Relaxed structures: I4/mmm HfH2(101) on Pca21 ZrO2(100)

8 cells of HfH2(101) on 3 of ZrO2(100), with [010] along [011]; the film is strained by +4.0% and −2.5% in the plane and −0.3% along its normal. The learned potential PET-MAD placed the film on the substrate, for up to three pairs of terminations. DFT then relaxed up to 6 Å on each side of the interface, with the rest of the substrate held and the rest of the film rigid, and the same atoms of each slab alone.

The interface (64 H, 32 Hf, 84 O and 42 Zr atoms), relaxed in r2SCAN+rVV10:
222
Lattice="5.0641 5.0854 0 -10.1283 5.0854 0 0 0 43.2" pbc="T T F"
O -5.038 3.837 7.164
O 0.026 3.836 7.164
O -5.038 8.922 7.164
O -7.619 6.23 7.346
O -2.555 6.23 7.346
O 2.509 6.23 7.346
Zr -3.848 2.555 8.114
Zr 1.216 2.555 8.114
Zr -3.848 7.64 8.114
Zr -6.298 5.036 8.27
Zr -1.233 5.036 8.27
Zr 3.831 5.036 8.27
O -2.325 3.485 8.969
O 2.74 3.485 8.969
O -2.325 8.57 8.969
O 0.097 1.267 9.225
O -4.967 6.352 9.225
O 0.097 6.352 9.225
O -4.953 3.8 9.762
O 0.111 3.8 9.762
O -4.953 8.885 9.762
O -7.363 5.948 10.091
O -2.299 5.948 10.091
O 2.765 5.948 10.091
Zr -1.213 2.543 10.71
Zr -6.277 7.628 10.71
Zr -1.213 7.629 10.71
Zr -8.939 5.065 10.998
Zr -3.875 5.065 10.998
Zr 1.19 5.065 10.998
O -2.859 3.311 11.594
O 2.206 3.311 11.594
O -2.859 8.397 11.594
O -0.178 1.264 12.012
O -5.242 6.349 12.012
O -0.178 6.349 12.012
O -5.248 3.803 12.333
O -0.184 3.803 12.333
O -5.248 8.888 12.333
O -7.954 5.795 12.804
O -2.889 5.795 12.804
O 2.175 5.795 12.804
Zr -3.885 2.551 13.34
Zr 1.179 2.551 13.34
Zr -3.885 7.636 13.34
Zr -6.244 5.094 13.665
Zr -1.179 5.094 13.665
Zr 3.885 5.094 13.665
O -2.175 3.252 14.201
O 2.889 3.252 14.201
O -2.175 8.337 14.201
O 0.195 1.272 14.728
O -4.869 6.357 14.728
O 0.195 6.357 14.728
O -4.869 3.814 14.913
O 0.195 3.814 14.913
O -4.869 8.9 14.913
O -7.239 5.795 15.44
O -2.175 5.795 15.44
O 2.889 5.795 15.44
Zr -1.179 2.551 15.976
Zr -6.244 7.636 15.976
Zr -1.179 7.636 15.976
Zr -8.949 5.094 16.301
Zr -3.885 5.094 16.301
Zr 1.179 5.094 16.301
O -2.889 3.252 16.837
O 2.175 3.252 16.837
O -2.889 8.337 16.837
O -0.195 1.272 17.364
O -5.259 6.357 17.364
O -0.195 6.357 17.364
O -5.259 3.814 17.549
O -0.195 3.814 17.549
O -5.259 8.9 17.549
O -7.954 5.795 18.076
O -2.889 5.795 18.076
O 2.175 5.795 18.076
Zr -3.885 2.551 18.612
Zr 1.179 2.551 18.612
Zr -3.885 7.636 18.612
Zr -6.244 5.094 18.937
Zr -1.179 5.094 18.937
Zr 3.885 5.094 18.937
O -2.175 3.252 19.473
O 2.889 3.252 19.473
O -2.175 8.337 19.473
O 0.186 1.272 19.95
O -4.849 6.327 19.958
O 0.141 6.369 19.965
O 0.224 3.823 20.175
O -4.84 8.894 20.187
O -4.883 3.801 20.302
O 2.804 5.885 20.631
O -7.252 5.814 20.713
O -2.2 5.791 20.797
Zr -1.165 2.566 21.196
Zr -6.173 7.602 21.206
Zr -1.188 7.602 21.293
Zr -8.956 5.106 21.608
Zr 1.229 5.073 21.578
Zr -3.868 5.004 21.655
O 2.43 3.456 22.172
O -2.823 3.276 22.258
O -2.736 8.468 22.272
O -0.348 1.152 22.4
O -5.184 6.274 22.552
O -0.124 6.359 22.601
O -0.155 3.72 22.789
O -5.214 8.792 22.83
O -5.169 3.807 23.206
O -8.133 6.075 23.336
O 2.164 5.694 23.432
O -2.807 5.9 23.558
Zr -3.708 2.417 24.047
Zr -3.874 7.634 23.978
Zr 3.158 4.018 24.087
Zr -1.097 5.009 24.086
Zr -6.404 5.232 24.125
Zr 0.209 1.878 24.196
O -1.697 3.046 24.736
O -5.774 7.199 24.821
O -7.942 4.081 24.855
O 1.5 3.181 24.991
O 4.378 5.326 24.993
O 0.155 6.18 25.17
H -1.573 5.053 26.155
H -3.679 2.748 26.251
H -4.173 5.693 26.37
H -7.437 6.362 26.368
H -0.277 2.049 26.465
H 2.279 4.666 26.471
H -1.584 8.08 26.478
H -4.811 8.9 26.529
Hf -1.845 3.272 26.917
Hf -7.977 4.43 26.914
Hf -5.523 7.065 26.938
Hf 1.511 2.737 27.079
Hf 4.069 5.237 27.087
Hf 0.884 5.899 27.108
Hf -4.95 3.966 27.213
Hf -2.473 6.39 27.294
H 0.064 4.084 27.646
H -9.267 5.933 27.732
H -2.405 1.476 27.769
H 3.341 3.402 27.755
H -3.121 4.556 27.811
H -6.282 5.298 27.8
H -0.561 7.129 27.819
H -3.74 7.794 27.818
H 1.322 2.807 29.124
H -1.842 3.396 29.07
H -8.172 4.68 29.093
H 0.708 5.969 29.139
H -5.646 7.239 29.103
H -5.03 4.049 29.181
H 3.895 5.357 29.152
H -2.499 6.592 29.221
Hf 0.658 0.956 29.782
Hf -2.523 1.593 29.812
Hf 3.165 3.514 29.782
Hf -0.034 4.139 29.768
Hf -3.176 4.732 29.849
Hf -6.367 5.42 29.808
Hf -3.832 7.967 29.821
Hf -0.639 7.284 29.854
H -0.71 2.319 30.45
H -3.898 2.93 30.477
H -7.064 3.585 30.477
H 1.793 4.858 30.468
H -1.37 5.481 30.479
H -4.534 6.126 30.476
H -7.684 6.793 30.469
H -5.158 9.328 30.471
H 0.447 1.142 31.823
H -2.719 1.777 31.823
H 2.979 3.684 31.823
H -0.186 4.32 31.823
H -3.352 4.956 31.823
H -6.517 5.591 31.823
H -0.82 7.498 31.823
H -3.985 8.134 31.823
Hf -0.9 2.496 32.479
Hf -4.065 3.132 32.479
Hf -7.23 3.768 32.479
Hf 1.632 5.039 32.479
Hf -1.533 5.675 32.479
Hf -4.698 6.31 32.479
Hf -7.863 6.946 32.479
Hf -5.331 9.489 32.479
H 0.923 3.215 33.202
H -2.242 3.851 33.202
H -5.407 4.486 33.202
H -8.573 5.122 33.202
H 3.455 5.758 33.202
H 0.29 6.393 33.202
H -2.875 7.029 33.202
H -6.04 7.665 33.202
H -1.045 2.645 34.554
H -4.21 3.28 34.554
H -7.375 3.916 34.554
H 1.487 5.188 34.554
H -1.678 5.823 34.554
H -4.843 6.459 34.554
H -8.008 7.095 34.554
H -5.476 9.637 34.554
Hf 0.762 3.379 35.213
Hf -2.403 4.015 35.213
Hf -5.568 4.651 35.213
Hf -8.733 5.286 35.213
Hf 3.294 5.922 35.213
Hf 0.129 6.558 35.213
Hf -3.036 7.193 35.213
Hf -6.201 7.829 35.213
H 0.083 1.518 36.026
H -3.082 2.154 36.026
H 2.615 4.061 36.026
H -0.55 4.696 36.026
H -3.715 5.332 36.026
H -6.88 5.968 36.026
H -1.183 7.875 36.026
H -4.348 8.511 36.026

The strained slab of I4/mmm HfH2(101) alone (64 H and 32 Hf atoms), relaxed in r2SCAN+rVV10:
96
Lattice="5.0641 5.0854 0 -10.1283 5.0854 0 0 0 23.04" pbc="T T F"
H -0.215 1.883 6.662
H -3.38 2.519 6.662
H 2.317 4.426 6.662
H -0.848 5.062 6.662
H -4.013 5.697 6.662
H -7.178 6.333 6.662
H -1.481 8.24 6.662
H -4.646 8.876 6.662
Hf 1.647 2.556 7.524
Hf -1.518 3.191 7.524
Hf -4.683 3.827 7.524
Hf -7.848 4.463 7.524
Hf 4.179 5.098 7.524
Hf 1.014 5.734 7.524
Hf -2.151 6.37 7.524
Hf -5.316 7.005 7.524
H -2.245 1.383 8.118
H 0.287 3.926 8.118
H -2.878 4.561 8.118
H -6.044 5.197 8.118
H -9.209 5.833 8.118
H -0.346 7.104 8.118
H -3.512 7.74 8.118
H -6.676 8.376 8.118
H 1.47 2.742 9.484
H -1.695 3.377 9.484
H -4.86 4.013 9.484
H -8.025 4.649 9.484
H 4.002 5.284 9.484
H 0.837 5.92 9.484
H -2.328 6.556 9.484
H -5.493 7.191 9.484
Hf 0.742 0.936 10.188
Hf -2.423 1.571 10.188
Hf 3.274 3.478 10.188
Hf 0.109 4.114 10.188
Hf -3.056 4.75 10.188
Hf -6.221 5.386 10.188
Hf -0.524 7.292 10.188
Hf -3.689 7.928 10.188
H -0.607 2.295 10.848
H -3.772 2.931 10.848
H -6.937 3.567 10.848
H 1.926 4.838 10.848
H -1.24 5.474 10.848
H -4.405 6.109 10.848
H -7.57 6.745 10.848
H -5.038 9.288 10.848
H 0.554 1.132 12.197
H -2.611 1.768 12.197
H 3.086 3.675 12.197
H -0.079 4.31 12.197
H -3.244 4.946 12.197
H -6.409 5.582 12.197
H -0.712 7.489 12.197
H -3.877 8.124 12.197
Hf -0.792 2.487 12.853
Hf -3.957 3.122 12.853
Hf -7.122 3.758 12.853
Hf 1.74 5.029 12.853
Hf -1.425 5.665 12.853
Hf -4.59 6.301 12.853
Hf -7.755 6.936 12.853
Hf -5.223 9.479 12.853
H 1.03 3.205 13.576
H -2.135 3.841 13.576
H -5.3 4.476 13.576
H -8.465 5.112 13.576
H 3.562 5.748 13.576
H 0.397 6.384 13.576
H -2.768 7.019 13.576
H -5.933 7.655 13.576
H -0.938 2.635 14.928
H -4.103 3.271 14.928
H -7.268 3.906 14.928
H 1.594 5.178 14.928
H -1.571 5.814 14.928
H -4.736 6.449 14.928
H -7.901 7.085 14.928
H -5.369 9.627 14.928
Hf 0.869 3.369 15.587
Hf -2.296 4.005 15.587
Hf -5.461 4.641 15.587
Hf -8.626 5.277 15.587
Hf 3.401 5.912 15.587
Hf 0.236 6.548 15.587
Hf -2.929 7.183 15.587
Hf -6.094 7.819 15.587
H 0.19 1.508 16.401
H -2.975 2.144 16.401
H 2.722 4.051 16.401
H -0.443 4.687 16.401
H -3.608 5.322 16.401
H -6.773 5.958 16.401
H -1.076 7.865 16.401
H -4.241 8.501 16.401
